Relaxed structures from a DFT study of an adlayer of acac on Co/Si-terminated CoSi2(110)

They can include metastable forms and reference structures, such as a clean host or a free molecule. Learned potentials proposed many of the starting structures, and made any amorphous part.

A slab (C5Co30H7O2Si60), relaxed in rev-vdW-DF2 with the first 54 atoms held:
104
Lattice="11.3475 0 0 -3.7825 10.6985 0 0 0 30" pbc="T T F"
Co 0 0 6
Si 6.935 0.446 6
Si 9.456 1.337 6
Co 5.043 1.783 6
Si 0.63 2.229 6
Si 3.152 3.12 6
Co -1.261 3.566 6
Si 5.674 4.012 6
Si 8.195 4.904 6
Co 3.783 5.349 6
Si -0.63 5.795 6
Si 1.891 6.687 6
Co -2.522 7.132 6
Si 4.413 7.578 6
Si 6.935 8.47 6
Co 2.522 8.915 6
Si -1.891 9.361 6
Si 0.63 10.253 6
Si 1.261 0.446 7.891
Co 8.195 0.892 7.891
Si 3.783 1.337 7.891
Si 6.304 2.229 7.891
Co 1.891 2.675 7.891
Si 8.826 3.12 7.891
Si 0 4.012 7.891
Co 6.935 4.458 7.891
Si 2.522 4.904 7.891
Si 5.043 5.795 7.891
Co 0.63 6.241 7.891
Si 7.565 6.687 7.891
Si -1.261 7.578 7.891
Co 5.674 8.024 7.891
Si 1.261 8.47 7.891
Si 3.782 9.361 7.891
Co -0.63 9.807 7.891
Si 6.304 10.253 7.891
Co 0 0 9.783
Si 6.935 0.446 9.783
Si 9.456 1.337 9.783
Co 5.043 1.783 9.783
Si 0.63 2.229 9.783
Si 3.152 3.12 9.783
Co -1.261 3.566 9.783
Si 5.674 4.012 9.783
Si 8.195 4.904 9.783
Co 3.783 5.349 9.783
Si -0.63 5.795 9.783
Si 1.891 6.687 9.783
Co -2.522 7.132 9.783
Si 4.413 7.578 9.783
Si 6.935 8.47 9.783
Co 2.522 8.915 9.783
Si -1.891 9.361 9.783
Si 0.63 10.253 9.783
Co 6.899 4.451 11.609
Co 0.627 6.235 11.589
Co 5.717 8.027 11.613
Si 6.254 10.251 11.595
Si 1.246 0.441 11.714
Co 8.177 0.89 11.654
Si 3.782 1.33 11.73
Si 6.297 2.231 11.676
Co 1.888 2.684 11.736
Si 8.789 3.126 11.675
Si -0.02 4.03 11.711
Si 2.51 4.931 11.676
Si 5.053 5.816 11.665
Si 7.571 6.658 11.679
Si -1.256 7.541 11.707
Si 1.28 8.435 11.681
Si 3.814 9.345 11.664
Co -0.63 9.785 11.738
Co 7.344 10.624 13.433
Si 0.474 2.177 13.499
Si 3.237 3.276 13.511
Co 9.95 3.703 13.543
Co 3.769 5.578 13.509
Co 8.839 6.924 13.541
Co 2.68 8.728 13.519
Si -2.035 9.3 13.502
Si 0.798 10.178 13.509
Si 6.937 0.346 13.558
Si 9.392 1.458 13.604
Co 5.075 1.782 13.59
Si 5.609 4.073 13.58
Si 7.926 4.805 13.644
Si -0.5 5.825 13.589
Si 1.744 6.63 13.596
Si 7.012 8.333 13.628
Si 4.703 7.669 13.652
O 1.259 1.969 14.98
O -1.562 9.936 14.991
C 3.696 1.288 15.078
C 2.616 2.379 15.14
C -0.244 10.46 15.146
H 4.518 1.579 15.761
H 2.023 4.076 16.337
H 0.362 8.765 16.335
C 2.715 3.223 16.407
C 0.367 9.863 16.408
H 3.734 3.614 16.548
H 1.406 10.197 16.545
H 2.442 2.613 17.283
H -0.226 10.164 17.287

A slab (C5Co30H7O2Si60), relaxed in rev-vdW-DF2 with the first 54 atoms held:
104
Lattice="11.3475 0 0 -3.7825 10.6985 0 0 0 30" pbc="T T F"
Co 0 0 6
Si 6.935 0.446 6
Si 9.456 1.337 6
Co 5.043 1.783 6
Si 0.63 2.229 6
Si 3.152 3.12 6
Co -1.261 3.566 6
Si 5.674 4.012 6
Si 8.195 4.904 6
Co 3.783 5.349 6
Si -0.63 5.795 6
Si 1.891 6.687 6
Co -2.522 7.132 6
Si 4.413 7.578 6
Si 6.935 8.47 6
Co 2.522 8.915 6
Si -1.891 9.361 6
Si 0.63 10.253 6
Si 1.261 0.446 7.891
Co 8.195 0.892 7.891
Si 3.783 1.337 7.891
Si 6.304 2.229 7.891
Co 1.891 2.675 7.891
Si 8.826 3.12 7.891
Si 0 4.012 7.891
Co 6.935 4.458 7.891
Si 2.522 4.904 7.891
Si 5.043 5.795 7.891
Co 0.63 6.241 7.891
Si 7.565 6.687 7.891
Si -1.261 7.578 7.891
Co 5.674 8.024 7.891
Si 1.261 8.47 7.891
Si 3.782 9.361 7.891
Co -0.63 9.807 7.891
Si 6.304 10.253 7.891
Co 0 0 9.783
Si 6.935 0.446 9.783
Si 9.456 1.337 9.783
Co 5.043 1.783 9.783
Si 0.63 2.229 9.783
Si 3.152 3.12 9.783
Co -1.261 3.566 9.783
Si 5.674 4.012 9.783
Si 8.195 4.904 9.783
Co 3.783 5.349 9.783
Si -0.63 5.795 9.783
Si 1.891 6.687 9.783
Co -2.522 7.132 9.783
Si 4.413 7.578 9.783
Si 6.935 8.47 9.783
Co 2.522 8.915 9.783
Si -1.891 9.361 9.783
Si 0.63 10.253 9.783
Si 1.298 0.44 11.622
Si 3.73 1.349 11.643
Co 1.848 2.675 11.607
Co 6.961 4.479 11.588
Co 0.652 6.239 11.618
Co -0.602 9.802 11.623
Co 8.156 0.888 11.747
Si 6.281 2.292 11.671
Si 8.822 3.116 11.699
Si -0.023 4.016 11.694
Si 2.504 4.879 11.658
Si 5.06 5.754 11.678
Si 7.598 6.675 11.691
Si -1.229 7.574 11.69
Si 1.279 8.466 11.72
Si 6.293 10.257 11.69
Co 5.638 8.004 11.751
Si 3.734 9.355 11.793
Si 7.136 8.498 13.38
Si 6.66 0.578 13.475
Co 4.822 2.049 13.482
Co 10.069 3.59 13.535
Co 3.795 5.119 13.509
Si 4.316 7.441 13.521
Co -3.61 10.672 13.46
Si 9.546 1.232 13.575
Si 0.572 2.231 13.604
Si 5.852 4.109 13.586
Si 8.169 4.888 13.554
Si -0.508 5.798 13.577
Si 1.913 6.579 13.564
Co -2.434 7.09 13.564
Si -1.76 9.308 13.6
Si 0.55 10.409 13.573
Si 2.794 3.057 13.709
Co 2.408 8.895 13.68
O 8.949 0.501 14.987
O 4.793 8.061 15.052
C 7.535 0.479 15.205
C 3.579 8.504 15.585
C 3.151 9.831 15.564
H 7.524 2.519 15.912
C 7.175 1.531 16.246
H 3.006 6.511 16.208
H 2.249 9.971 16.17
H 6.087 1.586 16.404
C 3.002 7.542 16.59
H 1.979 7.814 16.882
H 7.666 1.287 17.203
H 3.647 7.565 17.485

A slab (C5Co30H7O2Si60), relaxed in rev-vdW-DF2 with the first 54 atoms held:
104
Lattice="11.3475 0 0 -3.7825 10.6985 0 0 0 30" pbc="T T F"
Co 0 0 6
Si 6.935 0.446 6
Si 9.456 1.337 6
Co 5.043 1.783 6
Si 0.63 2.229 6
Si 3.152 3.12 6
Co -1.261 3.566 6
Si 5.674 4.012 6
Si 8.195 4.904 6
Co 3.783 5.349 6
Si -0.63 5.795 6
Si 1.891 6.687 6
Co -2.522 7.132 6
Si 4.413 7.578 6
Si 6.935 8.47 6
Co 2.522 8.915 6
Si -1.891 9.361 6
Si 0.63 10.253 6
Si 1.261 0.446 7.891
Co 8.195 0.892 7.891
Si 3.783 1.337 7.891
Si 6.304 2.229 7.891
Co 1.891 2.675 7.891
Si 8.826 3.12 7.891
Si 0 4.012 7.891
Co 6.935 4.458 7.891
Si 2.522 4.904 7.891
Si 5.043 5.795 7.891
Co 0.63 6.241 7.891
Si 7.565 6.687 7.891
Si -1.261 7.578 7.891
Co 5.674 8.024 7.891
Si 1.261 8.47 7.891
Si 3.782 9.361 7.891
Co -0.63 9.807 7.891
Si 6.304 10.253 7.891
Co 0 0 9.783
Si 6.935 0.446 9.783
Si 9.456 1.337 9.783
Co 5.043 1.783 9.783
Si 0.63 2.229 9.783
Si 3.152 3.12 9.783
Co -1.261 3.566 9.783
Si 5.674 4.012 9.783
Si 8.195 4.904 9.783
Co 3.783 5.349 9.783
Si -0.63 5.795 9.783
Si 1.891 6.687 9.783
Co -2.522 7.132 9.783
Si 4.413 7.578 9.783
Si 6.935 8.47 9.783
Co 2.522 8.915 9.783
Si -1.891 9.361 9.783
Si 0.63 10.253 9.783
Co 8.225 0.902 11.595
Si 2.486 4.931 11.642
Si 5.083 5.829 11.605
Co 0.625 6.278 11.625
Co 5.666 8.036 11.623
Co -0.656 9.793 11.582
Si 1.244 0.425 11.717
Si 3.799 1.292 11.725
Co 1.898 2.664 11.743
Si 8.868 3.096 11.702
Si 0.023 4.034 11.676
Si 7.561 6.688 11.688
Si -1.29 7.569 11.716
Si 1.26 8.508 11.686
Si 3.766 9.386 11.69
Si 6.299 10.254 11.671
Si 6.299 2.166 11.751
Co 6.917 4.418 11.793
Si 3.291 3.231 13.4
Co 3.83 5.472 13.388
Co -1.174 3.536 13.535
Si 8.36 4.913 13.465
Si 1.925 6.807 13.502
Co 7.501 10.558 13.52
Si 7.162 0.504 13.581
Si 9.487 1.309 13.606
Si 5.591 3.923 13.592
Si -0.568 5.792 13.558
Co 8.804 7.116 13.579
Si 4.345 7.697 13.56
Si 6.851 8.352 13.579
Co 2.463 9.093 13.575
Si -1.871 9.343 13.555
Si 0.414 10.112 13.582
Co 5.104 1.504 13.681
Si 0.699 2.069 13.657
O 1.628 1.957 15.079
C 2.835 2.757 15.201
O 5.766 3.691 15.286
C 4.053 1.895 15.5
C 5.398 2.356 15.586
H 1.753 4.477 15.945
H 3.837 0.972 16.049
C 2.602 3.841 16.24
H 7.393 1.867 16.257
H 3.495 4.473 16.356
C 6.35 1.745 16.578
H 6.14 0.678 16.733
H 2.368 3.374 17.212
H 6.228 2.272 17.541

A slab (C5Co30H7O2Si60), relaxed in rev-vdW-DF2 with the first 54 atoms held:
104
Lattice="11.3475 0 0 -3.7825 10.6985 0 0 0 30" pbc="T T F"
Co 0 0 6
Si 6.935 0.446 6
Si 9.456 1.337 6
Co 5.043 1.783 6
Si 0.63 2.229 6
Si 3.152 3.12 6
Co -1.261 3.566 6
Si 5.674 4.012 6
Si 8.195 4.904 6
Co 3.783 5.349 6
Si -0.63 5.795 6
Si 1.891 6.687 6
Co -2.522 7.132 6
Si 4.413 7.578 6
Si 6.935 8.47 6
Co 2.522 8.915 6
Si -1.891 9.361 6
Si 0.63 10.253 6
Si 1.261 0.446 7.891
Co 8.195 0.892 7.891
Si 3.783 1.337 7.891
Si 6.304 2.229 7.891
Co 1.891 2.675 7.891
Si 8.826 3.12 7.891
Si 0 4.012 7.891
Co 6.935 4.458 7.891
Si 2.522 4.904 7.891
Si 5.043 5.795 7.891
Co 0.63 6.241 7.891
Si 7.565 6.687 7.891
Si -1.261 7.578 7.891
Co 5.674 8.024 7.891
Si 1.261 8.47 7.891
Si 3.782 9.361 7.891
Co -0.63 9.807 7.891
Si 6.304 10.253 7.891
Co 0 0 9.783
Si 6.935 0.446 9.783
Si 9.456 1.337 9.783
Co 5.043 1.783 9.783
Si 0.63 2.229 9.783
Si 3.152 3.12 9.783
Co -1.261 3.566 9.783
Si 5.674 4.012 9.783
Si 8.195 4.904 9.783
Co 3.783 5.349 9.783
Si -0.63 5.795 9.783
Si 1.891 6.687 9.783
Co -2.522 7.132 9.783
Si 4.413 7.578 9.783
Si 6.935 8.47 9.783
Co 2.522 8.915 9.783
Si -1.891 9.361 9.783
Si 0.63 10.253 9.783
Co 1.873 2.665 11.587
Co 6.945 4.463 11.585
Co 0.643 6.225 11.625
Co 5.687 7.995 11.629
Si 1.252 8.43 11.642
Si 3.825 9.336 11.635
Si 1.242 0.463 11.685
Si 8.827 3.147 11.685
Si -0.002 4.007 11.686
Si 2.539 4.885 11.687
Si 5.04 5.77 11.68
Si 7.595 6.684 11.695
Si -1.241 7.57 11.671
Si 6.287 10.234 11.673
Co 8.13 0.898 11.788
Si 3.795 1.409 11.778
Si 6.257 2.279 11.769
Co -0.59 9.85 11.761
Si 9.568 1.413 13.445
Co 2.563 8.841 13.416
Si -2.022 9.311 13.41
Co -1.243 3.612 13.543
Si 8.186 4.906 13.54
Si -0.566 5.846 13.543
Si 1.957 6.616 13.539
Si 4.414 7.48 13.535
Si 6.9 8.451 13.541
Si 0.763 10.286 13.508
Co 7.534 10.689 13.544
Si 6.815 0.416 13.579
Si 0.653 2.248 13.586
Si 2.915 3.117 13.573
Si 5.877 4.197 13.583
Co 3.837 5.21 13.579
Co -2.495 7.123 13.555
Co 4.993 2.1 13.767
O 0.204 10.201 15.17
O 6.987 0.732 15.251
C 6.157 1.845 15.484
H 7.868 3.123 15.83
C 3.851 0.634 15.862
C 4.754 1.702 15.857
H 1.729 0.608 16.044
C 6.92 2.855 16.312
H 4.389 2.562 16.426
H 6.343 3.771 16.499
C 2.62 0.669 16.698
H 2.558 1.569 17.319
H 7.157 2.376 17.279
H -1.182 10.469 17.336

A slab (C10Co30H14O4Si60), relaxed in rev-vdW-DF2 with the first 54 atoms held:
118
Lattice="11.3475 0 0 -3.7825 10.6985 0 0 0 30" pbc="T T F"
Co 0 0 6
Si 6.935 0.446 6
Si 9.456 1.337 6
Co 5.043 1.783 6
Si 0.63 2.229 6
Si 3.152 3.12 6
Co -1.261 3.566 6
Si 5.674 4.012 6
Si 8.195 4.904 6
Co 3.783 5.349 6
Si -0.63 5.795 6
Si 1.891 6.687 6
Co -2.522 7.132 6
Si 4.413 7.578 6
Si 6.935 8.47 6
Co 2.522 8.915 6
Si -1.891 9.361 6
Si 0.63 10.253 6
Si 1.261 0.446 7.891
Co 8.195 0.892 7.891
Si 3.783 1.337 7.891
Si 6.304 2.229 7.891
Co 1.891 2.675 7.891
Si 8.826 3.12 7.891
Si 0 4.012 7.891
Co 6.935 4.458 7.891
Si 2.522 4.904 7.891
Si 5.043 5.795 7.891
Co 0.63 6.241 7.891
Si 7.565 6.687 7.891
Si -1.261 7.578 7.891
Co 5.674 8.024 7.891
Si 1.261 8.47 7.891
Si 3.782 9.361 7.891
Co -0.63 9.807 7.891
Si 6.304 10.253 7.891
Co 0 0 9.783
Si 6.935 0.446 9.783
Si 9.456 1.337 9.783
Co 5.043 1.783 9.783
Si 0.63 2.229 9.783
Si 3.152 3.12 9.783
Co -1.261 3.566 9.783
Si 5.674 4.012 9.783
Si 8.195 4.904 9.783
Co 3.783 5.349 9.783
Si -0.63 5.795 9.783
Si 1.891 6.687 9.783
Co -2.522 7.132 9.783
Si 4.413 7.578 9.783
Si 6.935 8.47 9.783
Co 2.522 8.915 9.783
Si -1.891 9.361 9.783
Si 0.63 10.253 9.783
Si 2.434 4.878 11.532
Si 6.217 10.228 11.532
Si 8.756 3.069 11.607
Si 1.193 8.418 11.61
Si 1.235 0.478 11.678
Co 8.171 0.857 11.655
Si 3.81 1.322 11.708
Si 6.316 2.228 11.659
Co 1.961 2.667 11.74
Si -0.007 3.965 11.671
Co 6.902 4.478 11.743
Si 5.017 5.829 11.678
Co 0.606 6.205 11.654
Si 7.593 6.672 11.708
Si -1.248 7.576 11.659
Co 5.743 8.017 11.739
Si 3.776 9.316 11.67
Co -0.662 9.826 11.743
Co 10.941 0.265 13.352
Co 10.048 3.226 13.441
Co 3.373 5.618 13.352
Co 2.485 8.584 13.443
Si 6.847 0.235 13.53
Co 5.052 1.771 13.544
Si 5.473 4.155 13.514
Si 8.318 4.766 13.539
Si -0.717 5.58 13.532
Co -2.511 7.117 13.544
Si -2.09 9.5 13.512
Si 0.751 10.118 13.541
Si 0.716 2.212 13.565
Si 3.231 3.337 13.554
Si 4.498 7.564 13.564
Si 7.015 8.682 13.553
Si 8.988 1.267 13.924
Si 1.421 6.625 13.923
O 5.985 4.71 15.022
O -1.586 10.067 15.018
C 3.782 1.325 15.105
O 1.388 2.056 15.098
C 7.565 6.67 15.103
O 5.171 7.4 15.096
C 2.757 2.442 15.228
C 7.335 5.158 15.181
C 6.54 7.786 15.227
C -0.235 10.511 15.181
H 4.667 1.582 15.727
H 8.454 6.93 15.719
H 7.843 3.439 16.381
H 2.243 4.156 16.43
C 7.902 4.536 16.45
H 0.259 8.79 16.384
H 6.027 9.501 16.427
C 2.924 3.293 16.479
C 6.707 8.638 16.477
C 0.323 9.887 16.452
H 3.953 3.671 16.568
H 8.958 4.813 16.592
H 7.737 9.015 16.564
H 1.379 10.157 16.6
H 7.324 4.876 17.325
H -0.26 10.229 17.323
H 2.679 2.692 17.372
H 6.462 8.04 17.371

A slab (C10Co30H14O4Si60), relaxed in rev-vdW-DF2 with the first 54 atoms held:
118
Lattice="11.3475 0 0 -3.7825 10.6985 0 0 0 30" pbc="T T F"
Co 0 0 6
Si 6.935 0.446 6
Si 9.456 1.337 6
Co 5.043 1.783 6
Si 0.63 2.229 6
Si 3.152 3.12 6
Co -1.261 3.566 6
Si 5.674 4.012 6
Si 8.195 4.904 6
Co 3.783 5.349 6
Si -0.63 5.795 6
Si 1.891 6.687 6
Co -2.522 7.132 6
Si 4.413 7.578 6
Si 6.935 8.47 6
Co 2.522 8.915 6
Si -1.891 9.361 6
Si 0.63 10.253 6
Si 1.261 0.446 7.891
Co 8.195 0.892 7.891
Si 3.783 1.337 7.891
Si 6.304 2.229 7.891
Co 1.891 2.675 7.891
Si 8.826 3.12 7.891
Si 0 4.012 7.891
Co 6.935 4.458 7.891
Si 2.522 4.904 7.891
Si 5.043 5.795 7.891
Co 0.63 6.241 7.891
Si 7.565 6.687 7.891
Si -1.261 7.578 7.891
Co 5.674 8.024 7.891
Si 1.261 8.47 7.891
Si 3.782 9.361 7.891
Co -0.63 9.807 7.891
Si 6.304 10.253 7.891
Co 0 0 9.783
Si 6.935 0.446 9.783
Si 9.456 1.337 9.783
Co 5.043 1.783 9.783
Si 0.63 2.229 9.783
Si 3.152 3.12 9.783
Co -1.261 3.566 9.783
Si 5.674 4.012 9.783
Si 8.195 4.904 9.783
Co 3.783 5.349 9.783
Si -0.63 5.795 9.783
Si 1.891 6.687 9.783
Co -2.522 7.132 9.783
Si 4.413 7.578 9.783
Si 6.935 8.47 9.783
Co 2.522 8.915 9.783
Si -1.891 9.361 9.783
Si 0.63 10.253 9.783
Co 1.872 2.661 11.601
Si 8.816 3.128 11.645
Si 0.035 4.006 11.631
Co 6.962 4.454 11.596
Si 7.519 6.663 11.6
Si 1.245 0.457 11.688
Co 8.158 0.894 11.736
Si 3.757 1.37 11.66
Si 6.299 2.265 11.672
Si 2.541 4.855 11.666
Si 5.064 5.75 11.681
Co 0.681 6.234 11.747
Si -1.239 7.583 11.664
Co 5.638 8.002 11.74
Si 1.219 8.467 11.651
Si 3.776 9.363 11.678
Co -0.629 9.835 11.74
Si 6.274 10.243 11.697
Co -1.222 3.596 13.432
Co 8.73 7.043 13.38
Si 6.763 0.43 13.503
Si 9.468 1.435 13.512
Co 4.944 2.065 13.507
Si 0.598 2.205 13.537
Co 3.892 5.048 13.518
Si -0.685 5.817 13.515
Si 4.272 7.471 13.509
Si 6.988 8.452 13.523
Co 2.361 8.858 13.466
Si -1.983 9.288 13.493
Si 5.954 4.103 13.637
Si 8.234 4.839 13.589
Si 2.056 6.511 13.594
Si 0.644 10.477 13.572
Co 7.506 10.695 13.58
Si 2.878 3.011 13.657
O 7.502 0.17 15.01
O -0.3 6.408 15.05
O 4.679 8.128 15.023
O -1.278 9.108 15.021
C 1.165 8.454 15.059
C 6.152 10.181 15.092
C 8.865 0.583 15.157
C 1.018 6.933 15.22
C 5.991 8.667 15.19
C 0.077 9.534 15.2
H 2.036 8.775 15.67
H 7.012 10.478 15.73
H 8.288 2.286 16.349
H 6.637 6.956 16.33
C 8.979 1.433 16.417
C 6.634 8.053 16.424
H 3.254 0.47 16.471
H 9.999 1.824 16.545
H 1.583 5.303 16.515
C 1.591 6.403 16.526
H 7.674 8.391 16.544
C 0.17 10.319 16.5
H 4.971 0.01 16.651
H 2.627 6.746 16.667
H 8.716 0.828 17.302
H 6.059 8.332 17.324
H 0.978 6.755 17.372
H -0.092 9.667 17.351

A slab (C10Co30H14O4Si60), relaxed in rev-vdW-DF2 with the first 54 atoms held:
118
Lattice="11.3475 0 0 -3.7825 10.6985 0 0 0 30" pbc="T T F"
Co 0 0 6
Si 6.935 0.446 6
Si 9.456 1.337 6
Co 5.043 1.783 6
Si 0.63 2.229 6
Si 3.152 3.12 6
Co -1.261 3.566 6
Si 5.674 4.012 6
Si 8.195 4.904 6
Co 3.783 5.349 6
Si -0.63 5.795 6
Si 1.891 6.687 6
Co -2.522 7.132 6
Si 4.413 7.578 6
Si 6.935 8.47 6
Co 2.522 8.915 6
Si -1.891 9.361 6
Si 0.63 10.253 6
Si 1.261 0.446 7.891
Co 8.195 0.892 7.891
Si 3.783 1.337 7.891
Si 6.304 2.229 7.891
Co 1.891 2.675 7.891
Si 8.826 3.12 7.891
Si 0 4.012 7.891
Co 6.935 4.458 7.891
Si 2.522 4.904 7.891
Si 5.043 5.795 7.891
Co 0.63 6.241 7.891
Si 7.565 6.687 7.891
Si -1.261 7.578 7.891
Co 5.674 8.024 7.891
Si 1.261 8.47 7.891
Si 3.782 9.361 7.891
Co -0.63 9.807 7.891
Si 6.304 10.253 7.891
Co 0 0 9.783
Si 6.935 0.446 9.783
Si 9.456 1.337 9.783
Co 5.043 1.783 9.783
Si 0.63 2.229 9.783
Si 3.152 3.12 9.783
Co -1.261 3.566 9.783
Si 5.674 4.012 9.783
Si 8.195 4.904 9.783
Co 3.783 5.349 9.783
Si -0.63 5.795 9.783
Si 1.891 6.687 9.783
Co -2.522 7.132 9.783
Si 4.413 7.578 9.783
Si 6.935 8.47 9.783
Co 2.522 8.915 9.783
Si -1.891 9.361 9.783
Si 0.63 10.253 9.783
Si 0.072 4.055 11.548
Si 8.802 3.155 11.629
Co 6.952 4.48 11.62
Si 5.086 5.806 11.616
Si 7.523 6.719 11.633
Co 5.617 8.035 11.589
Si 1.239 0.392 11.705
Co 8.194 0.893 11.731
Si 3.808 1.375 11.677
Si 6.345 2.263 11.651
Co 1.835 2.602 11.729
Si 2.575 4.827 11.669
Si -1.241 7.595 11.669
Si 3.753 9.363 11.74
Co -0.528 9.841 11.728
Si 6.288 10.224 11.709
Co 0.682 6.239 11.779
Si 1.322 8.458 11.765
Co -1.147 3.734 13.33
Si 9.578 1.524 13.374
Si -1.901 9.357 13.381
Co 5.111 2.007 13.522
Si 3.12 3.049 13.496
Si 8.275 5.03 13.539
Co 4.083 5.063 13.477
Si 2.182 6.458 13.518
Co 8.633 7.301 13.49
Si 0.781 10.407 13.522
Si 6.958 0.448 13.626
Si 0.553 2.161 13.589
Si -0.758 6.038 13.597
Si 4.465 7.394 13.581
Si 6.647 8.375 13.593
Co 2.569 8.84 13.671
Co 7.559 10.482 13.673
Si 6.117 4.058 13.791
O -0.123 6.647 15.039
O 0.214 9.702 15.001
O 7.887 0.302 15.05
C 9.104 1.077 15.177
C 1.292 6.618 15.24
O 0.678 1.946 15.301
C 10.29 0.177 15.483
C 0.293 0.611 15.58
C 1.886 7.968 15.586
C 1.405 9.276 15.606
H 8.054 2.805 15.956
H 1.26 4.583 15.972
H 6.263 9.959 16.031
H 2.275 0.06 16.241
C 8.899 2.156 16.229
H 2.777 7.858 16.214
H 5.637 0.578 16.315
H 9.801 2.777 16.335
C 1.63 5.57 16.292
H 2.717 5.495 16.445
C -2.551 10.663 16.561
H -2.787 9.599 16.697
C 1.852 10.237 16.673
H 2.844 9.99 17.067
H 8.681 1.682 17.202
H 1.148 5.833 17.25
H 1.119 0.48 17.532
H 1.109 10.166 17.488

A slab (C15Co30H21O6Si60), relaxed in rev-vdW-DF2 with the first 54 atoms held:
132
Lattice="11.3475 0 0 -3.7825 10.6985 0 0 0 30" pbc="T T F"
Co 0 0 6
Si 6.935 0.446 6
Si 9.456 1.337 6
Co 5.043 1.783 6
Si 0.63 2.229 6
Si 3.152 3.12 6
Co -1.261 3.566 6
Si 5.674 4.012 6
Si 8.195 4.904 6
Co 3.783 5.349 6
Si -0.63 5.795 6
Si 1.891 6.687 6
Co -2.522 7.132 6
Si 4.413 7.578 6
Si 6.935 8.47 6
Co 2.522 8.915 6
Si -1.891 9.361 6
Si 0.63 10.253 6
Si 1.261 0.446 7.891
Co 8.195 0.892 7.891
Si 3.783 1.337 7.891
Si 6.304 2.229 7.891
Co 1.891 2.675 7.891
Si 8.826 3.12 7.891
Si 0 4.012 7.891
Co 6.935 4.458 7.891
Si 2.522 4.904 7.891
Si 5.043 5.795 7.891
Co 0.63 6.241 7.891
Si 7.565 6.687 7.891
Si -1.261 7.578 7.891
Co 5.674 8.024 7.891
Si 1.261 8.47 7.891
Si 3.782 9.361 7.891
Co -0.63 9.807 7.891
Si 6.304 10.253 7.891
Co 0 0 9.783
Si 6.935 0.446 9.783
Si 9.456 1.337 9.783
Co 5.043 1.783 9.783
Si 0.63 2.229 9.783
Si 3.152 3.12 9.783
Co -1.261 3.566 9.783
Si 5.674 4.012 9.783
Si 8.195 4.904 9.783
Co 3.783 5.349 9.783
Si -0.63 5.795 9.783
Si 1.891 6.687 9.783
Co -2.522 7.132 9.783
Si 4.413 7.578 9.783
Si 6.935 8.47 9.783
Co 2.522 8.915 9.783
Si -1.891 9.361 9.783
Si 0.63 10.253 9.783
Si 0.128 4.003 11.497
Si 7.52 6.669 11.548
Si 6.325 2.239 11.586
Si 8.813 3.178 11.582
Si 2.545 4.88 11.647
Si 5.048 5.81 11.636
Si 1.273 0.452 11.658
Si 3.841 1.298 11.683
Co 1.965 2.636 11.693
Co 6.918 4.469 11.658
Si -1.365 7.583 11.7
Si 3.781 9.389 11.707
Co -0.639 9.764 11.749
Si 6.324 10.344 11.726
Co 8.189 0.944 11.761
Co 0.515 6.201 11.848
Si 1.291 8.422 11.754
Co 5.757 8.075 11.901
Co -1.118 3.943 13.288
Si 9.583 1.716 13.371
Si 0.606 2.387 13.439
Si 3.396 3.08 13.438
Si 8.257 4.959 13.367
Co 3.838 5.241 13.444
Si -2.118 9.333 13.41
Co 5.252 1.754 13.468
Si 2.01 6.546 13.497
Si 0.757 10.263 13.483
Co 0.058 0.204 13.638
Co 8.395 7.199 13.571
Si 4.395 7.504 13.574
Co 2.577 8.812 13.642
Si 7.087 0.297 13.714
Si 5.838 3.944 13.663
Si -0.878 6.207 13.705
Si 6.796 8.861 13.781
O 4.818 6.336 14.841
O 0.216 9.731 15.043
O 8.127 0.265 15.078
O 0.529 2.65 15.146
C 5.926 5.415 15.09
C 7.334 6.026 15.073
O -0.189 6.827 15.115
C 9.162 1.27 15.194
C 1.234 6.725 15.273
C 7.629 7.416 15.449
O 6.566 8.341 15.409
C 10.485 0.613 15.522
C 0.395 1.266 15.491
C 1.892 8.041 15.627
H 7.974 5.363 15.682
C 1.401 9.341 15.654
H 2.504 1.009 15.901
H 7.792 2.778 15.879
H 1.166 4.681 15.992
H 6.644 10.41 16.14
H 5.673 0.663 16.245
C 8.74 2.322 16.204
H 2.787 7.908 16.243
H 9.507 3.107 16.292
C 1.558 5.658 16.308
C 1.53 0.862 16.386
H 2.646 5.571 16.445
H 4.662 4.336 16.478
C 5.638 4.844 16.476
H -2.252 8.613 16.505
C 8.552 7.667 16.615
H -2.047 6.871 16.712
C 1.885 10.342 16.663
H -2.341 10.515 16.702
H 6.402 4.113 16.771
H 2.884 10.099 17.042
H 8.589 1.855 17.194
H 5.619 5.66 17.219
H 1.497 1.507 17.284
H 1.1 5.933 17.276
H 7.941 7.717 17.536
H 1.16 10.329 17.498
